Relaxed structures from a DFT study of Ru at the coincidence interface of Cu(111) with N-terminated TiN(111)

They can include metastable forms and reference structures, such as a clean host or a free molecule. Learned potentials proposed many of the starting structures, and made any amorphous part.

A periodic cell (Cu83N36RuTi27), relaxed in r2SCAN with the first 30 atoms held:
147
Lattice="7.5849 4.3791 0 -7.5849 4.3791 0 0 0 22.9093" pbc="T T T"
Ti -0.851 1.461 18.439
Ti -3.37 2.925 18.439
Ti 1.687 2.925 18.439
Ti -5.907 4.39 18.439
Ti -0.851 4.391 18.439
Ti 4.206 4.391 18.439
Ti -3.379 5.839 18.439
Ti 1.677 5.84 18.439
Ti -0.841 7.304 18.439
N -5.062 2.926 19.383
N -0.005 2.925 19.383
N 5.052 2.926 19.383
N -0.005 0.006 19.515
N -2.533 1.466 19.525
N 2.523 1.466 19.525
N -2.533 4.385 19.515
N 2.523 4.385 19.515
N -0.005 5.845 19.525
Cu -1.255 0.756 21.129
Cu -2.557 2.927 21.129
Cu 2.499 2.927 21.129
Cu -6.315 5.093 21.129
Cu -3.784 5.135 21.129
Cu -1.259 5.093 21.129
Cu 1.273 5.135 21.129
Cu 3.798 5.093 21.129
Cu -0.029 7.306 21.129
Cu -5.062 2.926 21.278
Cu -0.005 2.925 21.278
Cu 5.052 2.926 21.278
Cu -0.003 0.006 0.269
Cu -1.283 2.192 0.315
Cu 1.263 2.185 0.314
Cu 3.776 2.196 0.314
Cu -5.056 4.394 0.314
Cu -2.536 4.385 0.269
Cu 0.003 4.397 0.314
Cu 2.524 4.382 0.269
Cu 5.055 4.397 0.315
Cu -1.263 6.561 0.315
Cu 1.244 6.575 0.315
Cu 3.795 6.564 0.314
Cu -2.533 1.466 2.385
Cu -0.006 1.462 2.366
Cu 2.524 1.466 2.374
Cu -6.327 3.657 2.366
Cu -3.792 3.656 2.364
Cu -1.273 3.659 2.359
Cu 1.264 3.657 2.364
Cu 3.787 3.659 2.366
Cu 6.323 3.658 2.358
Cu -2.533 5.841 2.366
Cu -0.004 5.845 2.385
Cu 2.523 5.838 2.36
Cu -1.26 0.739 4.432
Cu 1.264 0.738 4.425
Cu -5.055 2.922 4.423
Cu -2.529 2.931 4.432
Cu -0.004 2.932 4.423
Cu 2.529 2.929 4.423
Cu 5.062 2.931 4.423
Cu -3.791 5.118 4.424
Cu -1.267 5.118 4.433
Cu 1.266 5.115 4.431
Cu 3.792 5.114 4.434
Cu 0.003 7.31 4.431
Cu 0.002 0.01 6.486
Cu -3.789 2.192 6.494
Cu -1.27 2.199 6.494
Cu 1.255 2.203 6.477
Cu 3.801 2.204 6.477
Cu -5.054 4.378 6.477
Cu -2.53 4.389 6.485
Cu -0.002 4.394 6.493
Cu 2.529 4.386 6.486
Cu 5.061 4.393 6.494
Cu -1.258 6.577 6.493
Cu 1.262 6.572 6.492
Cu -1.271 3.665 8.547
Cu 1.263 3.68 8.55
Cu 6.329 3.657 8.549
Cu 2.522 5.837 8.548
Cu 1.242 8.023 8.549
Cu -2.531 1.467 8.584
Cu -0.028 1.455 8.553
Ru 2.525 1.466 8.591
Cu -3.771 3.64 8.554
Cu 3.794 3.684 8.554
Cu -2.51 5.835 8.551
Cu -0.002 5.846 8.583
Cu -5.063 2.935 10.497
Cu 0.007 2.923 10.497
Cu 5.047 2.918 10.498
Cu -2.491 2.916 10.641
Cu -1.262 5.127 10.643
Cu 1.248 5.114 10.642
Cu 6.287 5.087 10.642
Cu 3.779 5.157 10.643
Cu 0.004 7.296 10.642
Cu 1.228 0.745 10.687
Cu 2.549 2.951 10.687
Cu -3.788 5.083 10.687
N 0 0.009 12.246
N -2.536 4.383 12.246
N 2.528 4.378 12.247
N -2.531 1.463 12.265
N 2.526 1.463 12.292
N -0.003 5.843 12.262
N -5.057 2.924 12.395
N -0.004 2.92 12.395
N 5.052 2.925 12.396
Ti 0.844 1.462 13.349
Ti -1.695 2.924 13.337
Ti 3.364 2.923 13.349
Ti -4.216 4.389 13.349
Ti 0.842 4.388 13.331
Ti 5.9 4.39 13.337
Ti -1.687 5.84 13.331
Ti 3.371 5.838 13.338
Ti 0.836 7.303 13.332
N -0.849 1.463 14.661
N -3.372 2.922 14.662
N 1.682 2.926 14.665
N -5.904 4.383 14.665
N -0.848 4.387 14.657
N 4.211 4.387 14.662
N -3.373 5.843 14.665
N 1.68 5.841 14.657
N -0.843 7.303 14.658
Ti -0.004 0.005 15.887
Ti -2.532 1.464 15.891
Ti 2.525 1.464 15.895
Ti -5.061 2.923 15.89
Ti -0.004 2.925 15.89
Ti 5.054 2.924 15.89
Ti -2.532 4.384 15.888
Ti 2.523 4.385 15.888
Ti -0.004 5.843 15.888
N 0.84 1.464 17.118
N -1.692 2.924 17.117
N 3.365 2.925 17.118
N -4.217 4.386 17.118
N 0.84 4.387 17.117
N 5.896 4.386 17.117
N -1.688 5.843 17.117
N 3.368 5.843 17.117
N 0.837 7.304 17.117

A periodic cell (Cu83N36RuTi27), relaxed in r2SCAN with the first 30 atoms held:
147
Lattice="7.5849 4.3791 0 -7.5849 4.3791 0 0 0 22.9093" pbc="T T T"
Ti -0.851 1.461 18.439
Ti -3.37 2.925 18.439
Ti 1.687 2.925 18.439
Ti -5.907 4.39 18.439
Ti -0.851 4.391 18.439
Ti 4.206 4.391 18.439
Ti -3.379 5.839 18.439
Ti 1.677 5.84 18.439
Ti -0.841 7.304 18.439
N -5.062 2.926 19.383
N -0.005 2.925 19.383
N 5.052 2.926 19.383
N -0.005 0.006 19.515
N -2.533 1.466 19.525
N 2.523 1.466 19.525
N -2.533 4.385 19.515
N 2.523 4.385 19.515
N -0.005 5.845 19.525
Cu -1.255 0.756 21.129
Cu -2.557 2.927 21.129
Cu 2.499 2.927 21.129
Cu -6.315 5.093 21.129
Cu -3.784 5.135 21.129
Cu -1.259 5.093 21.129
Cu 1.273 5.135 21.129
Cu 3.798 5.093 21.129
Cu -0.029 7.306 21.129
Cu -5.062 2.926 21.278
Cu -0.005 2.925 21.278
Cu 5.052 2.926 21.278
Cu -1.285 2.196 0.312
Cu 1.259 2.182 0.313
Cu 3.767 2.197 0.312
Cu -5.058 4.396 0.314
Cu -2.54 4.383 0.269
Cu -0.006 4.396 0.312
Cu 2.52 4.385 0.268
Cu 5.053 4.394 0.314
Cu 7.572 4.384 0.269
Cu -1.268 6.566 0.315
Cu 1.241 6.571 0.312
Cu 3.786 6.565 0.314
Cu -2.54 1.468 2.37
Cu -0.016 1.46 2.363
Cu 2.514 1.465 2.375
Cu -3.803 3.656 2.371
Cu -1.283 3.659 2.363
Cu 1.253 3.657 2.356
Cu 3.776 3.658 2.362
Cu 6.31 3.657 2.371
Cu -2.548 5.842 2.359
Cu -0.016 5.846 2.376
Cu 2.513 5.841 2.363
Cu 1.247 8.034 2.358
Cu -1.276 0.743 4.431
Cu 1.25 0.73 4.421
Cu -2.538 2.929 4.431
Cu -0.016 2.928 4.417
Cu 2.514 2.927 4.418
Cu 5.038 2.931 4.43
Cu -3.81 5.12 4.429
Cu -1.287 5.122 4.421
Cu 1.248 5.118 4.418
Cu 3.785 5.122 4.417
Cu -0.014 7.304 4.43
Cu 2.513 7.302 4.43
Cu 2.53 4.4 6.445
Cu -3.803 2.2 6.491
Cu -1.286 2.199 6.502
Cu 1.244 2.177 6.464
Cu 3.763 2.2 6.495
Cu -5.077 4.385 6.491
Cu -2.557 4.392 6.48
Cu -0.037 4.399 6.465
Cu 5.045 4.396 6.491
Cu 7.565 4.379 6.48
Cu -1.288 6.577 6.491
Cu 1.239 6.571 6.497
Cu -3.807 3.655 8.547
Ru 1.251 3.661 8.522
Cu 6.305 3.659 8.547
Cu -2.567 5.837 8.544
Cu 2.51 5.854 8.549
Cu 1.231 8.038 8.546
Cu -0.039 1.439 8.553
Cu -1.317 3.668 8.554
Cu 3.782 3.669 8.55
Cu -5.076 5.821 8.594
Cu 5.031 5.846 8.595
Cu -0.045 5.865 8.596
Cu -0.017 2.924 10.528
Cu 5.031 2.918 10.499
Cu 2.501 7.3 10.5
Cu 1.217 0.741 10.643
Cu -3.831 5.078 10.647
Cu -1.318 5.127 10.642
Cu 3.735 5.117 10.642
Cu -2.541 2.906 10.656
Cu 2.516 2.894 10.67
Cu 1.19 5.096 10.677
Cu 6.265 5.091 10.654
Cu -0.014 7.309 10.652
N -0.001 0.007 12.252
N -2.528 1.46 12.261
N 2.53 1.464 12.258
N -2.529 4.385 12.251
N 2.529 4.387 12.268
N 0.002 5.841 12.267
N -5.056 2.925 12.395
N -0.004 2.923 12.411
N 5.058 2.925 12.393
Ti 0.846 1.458 13.339
Ti -1.694 2.924 13.333
Ti 3.365 2.927 13.332
Ti -4.212 4.392 13.342
Ti 5.903 4.389 13.345
Ti -1.682 5.839 13.336
Ti 3.374 5.838 13.338
Ti 0.838 7.304 13.337
Ti 0.847 4.39 13.358
N -0.845 1.463 14.663
N -3.37 2.926 14.662
N 1.687 2.924 14.664
N -5.902 4.386 14.66
N -0.847 4.386 14.664
N 4.212 4.385 14.663
N -3.372 5.842 14.66
N 1.684 5.844 14.663
N -0.842 7.304 14.66
Ti 0 0.004 15.889
Ti -2.531 1.466 15.89
Ti 2.527 1.465 15.889
Ti -5.059 2.925 15.889
Ti -0.003 2.923 15.892
Ti 5.055 2.924 15.889
Ti -2.529 4.384 15.89
Ti 2.528 4.385 15.891
Ti -0.002 5.846 15.889
N 0.841 1.464 17.118
N -1.69 2.925 17.118
N 3.367 2.925 17.118
N -4.215 4.386 17.117
N 0.841 4.386 17.117
N 5.897 4.387 17.116
N -1.688 5.844 17.117
N 3.37 5.843 17.118
N 0.838 7.304 17.118

A periodic cell (Cu83N36RuTi27), relaxed in r2SCAN with the first 30 atoms held:
147
Lattice="7.5849 4.3791 0 -7.5849 4.3791 0 0 0 22.9093" pbc="T T T"
Ti -0.851 1.461 18.439
Ti -3.37 2.925 18.439
Ti 1.687 2.925 18.439
Ti -5.907 4.39 18.439
Ti -0.851 4.391 18.439
Ti 4.206 4.391 18.439
Ti -3.379 5.839 18.439
Ti 1.677 5.84 18.439
Ti -0.841 7.304 18.439
N -5.062 2.926 19.383
N -0.005 2.925 19.383
N 5.052 2.926 19.383
N -0.005 0.006 19.515
N -2.533 1.466 19.525
N 2.523 1.466 19.525
N -2.533 4.385 19.515
N 2.523 4.385 19.515
N -0.005 5.845 19.525
Cu -1.255 0.756 21.129
Cu -2.557 2.927 21.129
Cu 2.499 2.927 21.129
Cu -6.315 5.093 21.129
Cu -3.784 5.135 21.129
Cu -1.259 5.093 21.129
Cu 1.273 5.135 21.129
Cu 3.798 5.093 21.129
Cu -0.029 7.306 21.129
Cu -5.062 2.926 21.278
Cu -0.005 2.925 21.278
Cu 5.052 2.926 21.278
Cu -1.366 2.191 0.303
Cu 1.178 2.179 0.318
Cu 3.69 2.193 0.302
Cu -5.141 4.394 0.312
Cu -2.619 4.38 0.266
Cu -0.084 4.393 0.312
Cu 2.439 4.381 0.266
Cu 4.971 4.393 0.312
Cu 7.494 4.381 0.265
Cu -1.348 6.558 0.318
Cu 1.161 6.572 0.305
Cu 3.708 6.56 0.318
Cu -0.178 1.453 2.359
Cu 2.354 1.46 2.369
Cu -1.443 3.65 2.353
Cu 1.093 3.649 2.358
Cu 6.15 3.648 2.359
Cu -3.965 3.65 2.36
Cu 3.614 3.651 2.352
Cu -2.705 5.833 2.355
Cu -0.173 5.837 2.374
Cu 2.352 5.834 2.358
Cu 4.881 5.837 2.37
Cu 1.085 8.031 2.355
Cu 1.009 0.729 4.421
Cu -2.786 2.918 4.41
Cu -0.253 2.917 4.412
Cu 2.273 2.918 4.415
Cu 4.797 2.917 4.412
Cu -4.05 5.11 4.415
Cu -1.519 5.104 4.418
Cu 1.014 5.102 4.419
Cu 3.539 5.103 4.421
Cu 6.062 5.103 4.42
Cu -0.257 7.295 4.416
Cu 2.271 7.299 4.416
Cu -1.606 2.187 6.455
Cu 0.93 2.191 6.484
Cu 3.442 2.186 6.476
Cu -5.392 4.38 6.487
Cu -2.873 4.375 6.454
Cu -0.328 4.374 6.481
Cu 2.196 4.366 6.477
Cu 4.719 4.367 6.498
Cu 7.252 4.369 6.464
Cu -1.609 6.567 6.468
Cu 0.92 6.558 6.461
Cu 3.458 6.561 6.469
Cu -0.433 1.442 8.486
Cu -4.188 3.633 8.537
Cu -1.697 3.647 8.494
Cu -2.963 5.831 8.504
Cu -0.455 5.846 8.534
Cu 2.1 5.828 8.5
Cu 4.635 5.839 8.546
Cu 0.854 7.992 8.519
Cu 2.076 1.469 8.583
Cu 3.359 3.617 8.56
Cu 5.929 3.643 8.564
Cu 0.873 3.651 8.573
Cu -0.523 2.896 10.441
Cu 0.693 0.649 10.514
Cu 4.577 2.892 10.522
Cu -4.311 5.1 10.526
Cu -1.808 5.066 10.547
Cu 3.265 5.083 10.509
Cu 0.714 5.158 10.524
Cu 2.103 7.284 10.512
Cu 5.781 5.098 10.576
Cu -2.994 2.89 10.7
Cu -0.481 7.267 10.712
Ru 1.93 2.904 11.094
N -2.479 1.458 12.308
N 0.053 2.919 12.301
N -7.546 4.384 12.293
N -2.482 4.383 12.303
N 2.62 4.421 12.301
N -4.961 5.792 12.311
N 0.042 5.835 12.29
N -5.014 2.919 12.377
N -2.477 7.303 12.377
Ti 0.892 1.446 13.32
Ti -1.619 2.922 13.299
Ti 0.89 4.393 13.319
Ti 5.944 4.387 13.348
Ti -1.642 5.835 13.335
Ti 3.409 5.821 13.348
Ti 0.891 7.301 13.318
Ti 3.439 2.921 13.365
Ti -4.176 4.398 13.357
N 1.72 2.922 14.646
N -0.802 1.461 14.661
N -3.325 2.921 14.661
N -5.874 4.379 14.671
N -0.803 4.384 14.659
N 4.253 4.383 14.682
N -3.329 5.84 14.681
N 1.711 5.842 14.669
N -0.805 7.3 14.67
Ti -2.499 1.469 15.902
Ti -5.022 2.922 15.902
Ti 0.03 2.923 15.889
Ti -7.555 4.386 15.893
Ti -2.499 4.376 15.902
Ti 2.553 4.381 15.899
Ti -5.033 5.844 15.9
Ti 0.03 5.84 15.892
Ti -2.505 7.301 15.902
N 0.858 1.464 17.12
N -1.671 2.924 17.119
N 3.384 2.924 17.123
N -4.198 4.384 17.121
N 0.857 4.385 17.119
N 5.918 4.383 17.117
N -1.667 5.844 17.117
N 3.387 5.844 17.121
N 0.856 7.302 17.115

A periodic cell (Cu83N36RuTi27, net moment 1.1 μB), relaxed in r2SCAN with the first 30 atoms held:
147
Lattice="7.5849 4.3791 0 -7.5849 4.3791 0 0 0 22.9093" pbc="T T T"
Ti -0.851 1.461 18.439
Ti -3.37 2.925 18.439
Ti 1.687 2.925 18.439
Ti -5.907 4.39 18.439
Ti -0.851 4.391 18.439
Ti 4.206 4.391 18.439
Ti -3.379 5.839 18.439
Ti 1.677 5.84 18.439
Ti -0.841 7.304 18.439
N -5.062 2.926 19.383
N -0.005 2.925 19.383
N 5.052 2.926 19.383
N -0.005 0.006 19.515
N -2.533 1.466 19.525
N 2.523 1.466 19.525
N -2.533 4.385 19.515
N 2.523 4.385 19.515
N -0.005 5.845 19.525
Cu -1.255 0.756 21.129
Cu -2.557 2.927 21.129
Cu 2.499 2.927 21.129
Cu -6.315 5.093 21.129
Cu -3.784 5.135 21.129
Cu -1.259 5.093 21.129
Cu 1.273 5.135 21.129
Cu 3.798 5.093 21.129
Cu -0.029 7.306 21.129
Cu -5.062 2.926 21.278
Cu -0.005 2.925 21.278
Cu 5.052 2.926 21.278
Cu -0.004 0.003 0.267
Cu -1.281 2.194 0.311
Cu 1.265 2.182 0.31
Cu 3.776 2.193 0.313
Cu -5.054 4.395 0.313
Cu -2.533 4.382 0.267
Cu 0.002 4.393 0.31
Cu 2.525 4.383 0.267
Cu 5.058 4.394 0.313
Cu -1.263 6.562 0.312
Cu 1.246 6.572 0.313
Cu 3.794 6.561 0.313
Cu -2.529 1.463 2.372
Cu -0.003 1.456 2.356
Cu 2.524 1.464 2.373
Cu -6.325 3.654 2.362
Cu -3.791 3.653 2.362
Cu -1.27 3.655 2.357
Cu 1.268 3.654 2.356
Cu 3.788 3.654 2.363
Cu 6.323 3.653 2.361
Cu -2.532 5.837 2.363
Cu -0.003 5.839 2.372
Cu 2.525 5.837 2.363
Cu -1.26 0.732 4.422
Cu 1.263 0.732 4.421
Cu -5.055 2.922 4.427
Cu -2.525 2.925 4.421
Cu 0.002 2.922 4.411
Cu 2.53 2.924 4.423
Cu 5.058 2.922 4.425
Cu -3.797 5.115 4.42
Cu -1.263 5.11 4.423
Cu 1.268 5.109 4.421
Cu 3.801 5.115 4.42
Cu 0.002 7.294 4.419
Cu -3.779 2.196 6.488
Cu -1.264 2.191 6.475
Cu 1.271 2.188 6.475
Cu 3.788 2.197 6.491
Cu -5.062 4.387 6.489
Cu -2.543 4.392 6.462
Cu 0.005 4.385 6.475
Cu 2.551 4.392 6.462
Cu 5.07 4.385 6.49
Cu -1.262 6.561 6.49
Cu 1.267 6.56 6.489
Cu 0.004 8.738 6.461
Cu 0.003 1.418 8.486
Cu -3.794 3.664 8.542
Cu -1.293 3.672 8.487
Cu 1.306 3.668 8.487
Cu 3.804 3.671 8.547
Cu -2.546 5.835 8.546
Cu 2.55 5.837 8.541
Cu -1.245 8.011 8.546
Cu 1.26 8.015 8.542
Cu -2.511 1.464 8.588
Cu 2.523 1.468 8.589
Cu 0.002 5.826 8.588
Cu -5.053 2.917 10.503
Ru 0.004 2.917 10.473
Cu -2.525 7.297 10.505
Cu -2.549 2.927 10.623
Cu 2.573 2.93 10.637
Cu -6.313 5.079 10.624
Cu -1.293 5.136 10.637
Cu 1.291 5.122 10.62
Cu 6.318 5.063 10.635
Cu -3.816 5.102 10.653
Cu 3.808 5.133 10.655
Cu 0.021 7.273 10.653
N 2.534 1.464 12.274
N -2.536 4.395 12.264
N 2.538 4.382 12.264
N 5.05 5.837 12.274
N -0.005 5.85 12.275
N -0.01 8.752 12.263
N -5.059 2.924 12.403
N -0.003 2.924 12.37
N 5.054 2.924 12.405
Ti 0.852 1.443 13.338
Ti -1.712 2.926 13.34
Ti 3.364 2.924 13.338
Ti -4.213 4.39 13.343
Ti 0.854 4.405 13.336
Ti 5.899 4.39 13.336
Ti -1.685 5.839 13.336
Ti 3.372 5.839 13.343
Ti 0.835 7.305 13.343
N -0.847 1.465 14.659
N -3.372 2.924 14.664
N 1.682 2.924 14.66
N -5.904 4.386 14.664
N -0.846 4.384 14.66
N 4.21 4.385 14.67
N -3.375 5.843 14.67
N 1.681 5.842 14.664
N -0.845 7.304 14.671
Ti -0.005 0.012 15.889
Ti -2.525 1.467 15.89
Ti 2.519 1.469 15.89
Ti -5.06 2.926 15.892
Ti -0.003 2.925 15.892
Ti 5.052 2.925 15.895
Ti -2.527 4.382 15.889
Ti 2.519 4.381 15.889
Ti -0.004 5.836 15.889
N 0.84 1.465 17.119
N -1.691 2.925 17.119
N 3.368 2.925 17.118
N -4.217 4.386 17.116
N 0.839 4.386 17.119
N 5.895 4.385 17.118
N -1.689 5.846 17.118
N 3.368 5.843 17.116
N 0.837 7.304 17.115

A slab (Cu84N36RuTi27), relaxed in r2SCAN with the first 30 atoms held:
148
Lattice="7.5849 4.3791 0 -7.5849 4.3791 0 0 0 34.14" pbc="T T F"
Ti -0.851 1.46 12.562
Ti -3.37 2.925 12.562
Ti 1.687 2.925 12.562
Ti -5.908 4.39 12.562
Ti -0.851 4.39 12.562
Ti 4.206 4.39 12.562
Ti -3.38 5.839 12.562
Ti 1.677 5.839 12.562
Ti -0.842 7.304 12.562
N -5.062 2.925 13.506
N -0.005 2.925 13.506
N 5.052 2.925 13.506
N -0.005 0.006 13.638
N -2.534 1.465 13.649
N 2.523 1.465 13.649
N -2.534 4.385 13.638
N 2.523 4.385 13.638
N -0.005 5.844 13.649
Cu -1.256 0.756 15.253
Cu -2.558 2.927 15.253
Cu 2.499 2.927 15.253
Cu -6.316 5.093 15.253
Cu -3.784 5.134 15.253
Cu -1.259 5.093 15.253
Cu 1.273 5.135 15.253
Cu 3.798 5.093 15.253
Cu -0.029 7.306 15.253
Cu -5.062 2.925 15.401
Cu -0.005 2.925 15.401
Cu 5.052 2.925 15.401
Ru 1.681 2.925 5.519
N -0.022 2.925 6.377
N 2.532 4.399 6.378
N -5.053 5.83 6.378
N 0.01 0.031 6.51
N -2.533 1.464 6.5
N -5.063 2.925 6.5
N 5.022 2.925 6.511
N -2.533 4.386 6.499
N 0.01 5.819 6.51
Ti -1.681 2.925 7.325
Ti -4.223 4.392 7.325
Ti 5.89 4.392 7.332
Ti -1.695 5.837 7.332
Ti 3.362 5.837 7.326
Ti 0.847 7.304 7.332
Ti 0.809 1.415 7.445
Ti 3.424 2.925 7.446
Ti 0.809 4.434 7.445
N -0.843 1.465 8.81
N -3.375 2.925 8.789
N 1.681 2.925 8.824
N -5.907 4.391 8.81
N -0.842 4.385 8.81
N 4.205 4.381 8.81
N -3.38 5.848 8.81
N 1.677 5.838 8.81
N -0.847 7.304 8.828
Ti -2.531 1.461 9.997
Ti 2.522 1.468 10.025
Ti -5.066 2.924 9.999
Ti -0.001 2.924 10.025
Ti 5.058 2.924 10.009
Ti -2.531 4.388 9.997
Ti 2.521 4.381 10.025
Ti 7.577 4.378 10.008
Ti -0.007 5.849 10.008
N 0.837 1.464 11.242
N -1.694 2.924 11.23
N 3.368 2.924 11.241
N -4.216 4.38 11.23
N 0.837 4.385 11.242
N 5.893 4.386 11.238
N -1.691 5.842 11.238
N 3.369 5.848 11.231
N 0.84 7.303 11.238
Cu -0.005 0.007 17.307
Cu -2.533 4.386 17.307
Cu 2.524 4.386 17.307
Cu -1.281 2.197 17.353
Cu 1.265 2.186 17.354
Cu 3.775 2.197 17.353
Cu -5.054 4.397 17.353
Cu 0.003 4.397 17.353
Cu 5.059 4.397 17.353
Cu -1.263 6.565 17.354
Cu 1.247 6.576 17.353
Cu 3.794 6.565 17.353
Cu -2.533 1.468 19.422
Cu -0.006 1.463 19.408
Cu 2.523 1.468 19.422
Cu -6.329 3.66 19.407
Cu -3.792 3.659 19.407
Cu -1.272 3.661 19.407
Cu 1.264 3.659 19.407
Cu 3.784 3.66 19.407
Cu 6.321 3.659 19.407
Cu -2.535 5.842 19.408
Cu -0.005 5.847 19.422
Cu 2.522 5.842 19.408
Cu -1.266 0.739 21.479
Cu 1.26 0.739 21.479
Cu -5.059 2.929 21.47
Cu -2.531 2.93 21.479
Cu -0.003 2.93 21.47
Cu 2.526 2.93 21.479
Cu 5.054 2.93 21.47
Cu -3.795 5.118 21.479
Cu -1.268 5.118 21.479
Cu 1.262 5.119 21.479
Cu 3.788 5.118 21.479
Cu -0.003 7.309 21.479
Cu -0.003 0.01 23.543
Cu -3.796 2.2 23.542
Cu -1.266 2.201 23.542
Cu 1.26 2.2 23.542
Cu 3.79 2.201 23.542
Cu -5.059 4.389 23.542
Cu -2.532 4.389 23.543
Cu -0.003 4.389 23.542
Cu 2.525 4.389 23.543
Cu 5.054 4.389 23.542
Cu -1.268 6.579 23.542
Cu 1.262 6.58 23.541
Cu -2.528 1.472 25.601
Cu 0 1.472 25.602
Cu 2.528 1.472 25.601
Cu -6.321 3.662 25.602
Cu -3.793 3.662 25.602
Cu -1.264 3.662 25.602
Cu 1.264 3.662 25.602
Cu 3.792 3.662 25.602
Cu 6.32 3.662 25.602
Cu -2.529 5.851 25.602
Cu 0 5.851 25.601
Cu 2.528 5.851 25.602
Cu -1.266 0.741 27.642
Cu 1.262 0.741 27.642
Cu -5.058 2.931 27.643
Cu -2.53 2.931 27.642
Cu -0.002 2.931 27.643
Cu 2.526 2.931 27.643
Cu 5.055 2.931 27.643
Cu -3.794 5.121 27.643
Cu -1.266 5.12 27.643
Cu 1.262 5.12 27.642
Cu 3.791 5.12 27.642
Cu -0.002 7.31 27.643

A slab (Cu84N36RuTi27), relaxed in r2SCAN with the first 30 atoms held:
148
Lattice="7.5849 4.3791 0 -7.5849 4.3791 0 0 0 34.14" pbc="T T F"
Ti -0.851 1.46 12.562
Ti -3.37 2.925 12.562
Ti 1.687 2.925 12.562
Ti -5.908 4.39 12.562
Ti -0.851 4.39 12.562
Ti 4.206 4.39 12.562
Ti -3.38 5.839 12.562
Ti 1.677 5.839 12.562
Ti -0.842 7.304 12.562
N -5.062 2.925 13.506
N -0.005 2.925 13.506
N 5.052 2.925 13.506
N -0.005 0.006 13.638
N -2.534 1.465 13.649
N 2.523 1.465 13.649
N -2.534 4.385 13.638
N 2.523 4.385 13.638
N -0.005 5.844 13.649
Cu -1.256 0.756 15.253
Cu -2.558 2.927 15.253
Cu 2.499 2.927 15.253
Cu -6.316 5.093 15.253
Cu -3.784 5.134 15.253
Cu -1.259 5.093 15.253
Cu 1.273 5.135 15.253
Cu 3.798 5.093 15.253
Cu -0.029 7.306 15.253
Cu -5.062 2.925 15.401
Cu -0.005 2.925 15.401
Cu 5.052 2.925 15.401
Ru -4.219 4.384 5.31
N -5.018 3.001 6.415
N -2.622 4.384 6.415
N -5.017 5.767 6.415
N -0.003 0.005 6.48
N -2.535 1.467 6.48
N -0.009 2.918 6.483
N 5.05 2.922 6.481
N 2.53 4.384 6.482
N -0.009 5.85 6.482
Ti 0.827 1.459 7.318
Ti -1.691 2.912 7.318
Ti 3.377 2.93 7.317
Ti 0.838 4.384 7.321
Ti 5.894 4.384 7.332
Ti 3.377 5.838 7.317
Ti -1.691 5.856 7.318
Ti 0.827 7.31 7.317
Ti -4.219 4.384 7.72
N -0.85 1.462 8.792
N -3.371 2.917 8.838
N 1.689 2.911 8.794
N -5.913 4.386 8.838
N -0.864 4.385 8.795
N 4.211 4.386 8.793
N -3.373 5.851 8.839
N 1.688 5.857 8.794
N -0.848 7.306 8.792
Ti 0.004 0.004 9.992
Ti -2.537 1.472 9.993
Ti 2.511 1.486 10.047
Ti -0.002 2.929 9.988
Ti 5.047 2.916 9.994
Ti -2.508 4.384 10.047
Ti 2.517 4.384 9.986
Ti -0.001 5.838 9.987
Ti 2.511 7.282 10.047
N 0.829 1.466 11.241
N -1.685 2.917 11.24
N 3.369 2.933 11.24
N -4.219 4.384 11.249
N 0.838 4.384 11.227
N 5.894 4.384 11.229
N 3.369 5.836 11.241
N -1.684 5.85 11.24
N 0.831 7.301 11.24
Cu -0.005 0.006 17.307
Cu -2.533 4.386 17.307
Cu 2.523 4.386 17.307
Cu -1.281 2.197 17.353
Cu 1.265 2.185 17.354
Cu 3.775 2.197 17.353
Cu -5.055 4.396 17.353
Cu 0.002 4.397 17.353
Cu 5.059 4.397 17.353
Cu -1.264 6.564 17.354
Cu 1.247 6.576 17.353
Cu 3.793 6.564 17.353
Cu -2.534 1.467 19.422
Cu -0.007 1.462 19.408
Cu 2.523 1.467 19.422
Cu -6.329 3.66 19.408
Cu -3.793 3.658 19.407
Cu -1.273 3.66 19.407
Cu 1.264 3.658 19.407
Cu 3.784 3.659 19.407
Cu 6.32 3.658 19.407
Cu -2.535 5.841 19.408
Cu -0.005 5.846 19.422
Cu 2.522 5.841 19.408
Cu -1.267 0.738 21.479
Cu 1.259 0.738 21.479
Cu -5.06 2.928 21.47
Cu -2.532 2.929 21.479
Cu -0.003 2.928 21.47
Cu 2.525 2.929 21.479
Cu 5.053 2.928 21.47
Cu -3.795 5.117 21.479
Cu -1.269 5.117 21.48
Cu 1.261 5.117 21.479
Cu 3.787 5.117 21.479
Cu -0.004 7.308 21.479
Cu -0.004 0.009 23.543
Cu -3.797 2.199 23.542
Cu -1.267 2.199 23.542
Cu 1.26 2.199 23.542
Cu 3.789 2.199 23.542
Cu -5.061 4.388 23.542
Cu -2.532 4.388 23.543
Cu -0.004 4.388 23.542
Cu 2.524 4.388 23.543
Cu 5.053 4.388 23.542
Cu -1.269 6.578 23.542
Cu 1.261 6.578 23.542
Cu -2.529 1.471 25.601
Cu -0.001 1.47 25.602
Cu 2.527 1.471 25.601
Cu -6.322 3.66 25.602
Cu -3.794 3.66 25.602
Cu -1.265 3.66 25.602
Cu 1.263 3.66 25.602
Cu 3.791 3.66 25.602
Cu 6.319 3.66 25.602
Cu -2.53 5.85 25.602
Cu 2.527 5.85 25.602
Cu -0.001 5.85 25.601
Cu -1.267 0.74 27.643
Cu 1.261 0.74 27.643
Cu -5.059 2.93 27.643
Cu -2.531 2.93 27.643
Cu -0.003 2.93 27.643
Cu 2.526 2.929 27.643
Cu 5.054 2.93 27.643
Cu -3.795 5.119 27.643
Cu -1.267 5.119 27.643
Cu 1.261 5.119 27.643
Cu 3.789 5.119 27.643
Cu -0.003 7.309 27.643
